Relaxed point defects in Mn3CdTe4 (P-43m)

Each is one defect in a periodic cell, named by the atoms that it adds and removes. Nearby atoms may have rearranged, and its site needn't be the most stable one. Unless it was free, the lattice is the bulk crystal's, which may come from another functional.

One Te vacancy (Cd8Mn24Te31), relaxed in r2SCAN+rVV10:
63
Lattice="0 12.6663 0 12.6663 0 0 12.6663 12.6663 -12.683" pbc="T T T"
Mn 15.598 15.598 -12.561
Mn 22.268 22.267 -12.624
Cd 13.342 13.352 -12.004
Te 17.303 11.095 -11.058
Te 11.246 11.238 -11.147
Te 20.636 14.284 -11.06
Te 17.264 17.262 -11.116
Te 14.288 20.63 -11.058
Te 20.634 20.631 -11.086
Te 11.09 17.313 -11.049
Mn 15.613 12.783 -9.737
Mn 12.779 15.611 -9.719
Mn 22.204 12.617 -9.571
Mn 15.803 18.955 -9.555
Mn 12.627 9.538 -9.55
Mn 18.961 15.804 -9.539
Mn 22.173 18.972 -9.544
Mn 18.968 22.171 -9.535
Te 17.271 14.237 -8.079
Te 14.235 17.264 -8.078
Te 20.62 11.033 -7.998
Te 14.287 11.092 -8.036
Te 11.092 14.283 -8.043
Te 20.597 17.348 -8.001
Te 11.043 20.621 -7.995
Te 17.352 20.594 -8.005
Mn 15.812 9.504 -6.378
Cd 18.968 12.664 -6.381
Mn 9.506 15.808 -6.375
Mn 15.806 15.803 -6.378
Cd 12.668 18.963 -6.377
Mn 9.51 9.507 -6.34
Cd 12.663 12.664 -6.333
Cd 18.993 18.991 -6.35
Te 7.953 7.953 -4.718
Te 14.268 7.962 -4.705
Te 11.051 11.049 -4.684
Te 17.354 11.039 -4.721
Te 7.965 14.26 -4.705
Te 14.285 14.287 -4.7
Te 11.036 17.356 -4.717
Te 17.348 17.352 -4.734
Mn 9.508 6.339 -3.171
Mn 15.807 6.3 -3.165
Mn 6.336 9.508 -3.157
Mn 6.3 15.806 -3.156
Mn 12.617 3.122 -3.123
Mn 12.737 9.602 -3.066
Mn 15.789 12.618 -3.146
Mn 9.6 12.73 -3.082
Te 4.636 1.622 -1.581
Te 1.617 4.639 -1.577
Te 7.95 4.689 -1.638
Te 4.688 7.956 -1.634
Te 11.054 7.989 -1.627
Te 7.982 11.051 -1.625
Te 11.237 1.537 -1.427
Te 1.529 11.248 -1.435
Mn 9.536 3.131 -0.045
Cd 6.295 6.297 -0.001
Cd 12.658 6.339 -0.003
Mn 3.116 9.54 -0.048
Cd 6.337 12.665 -0.006
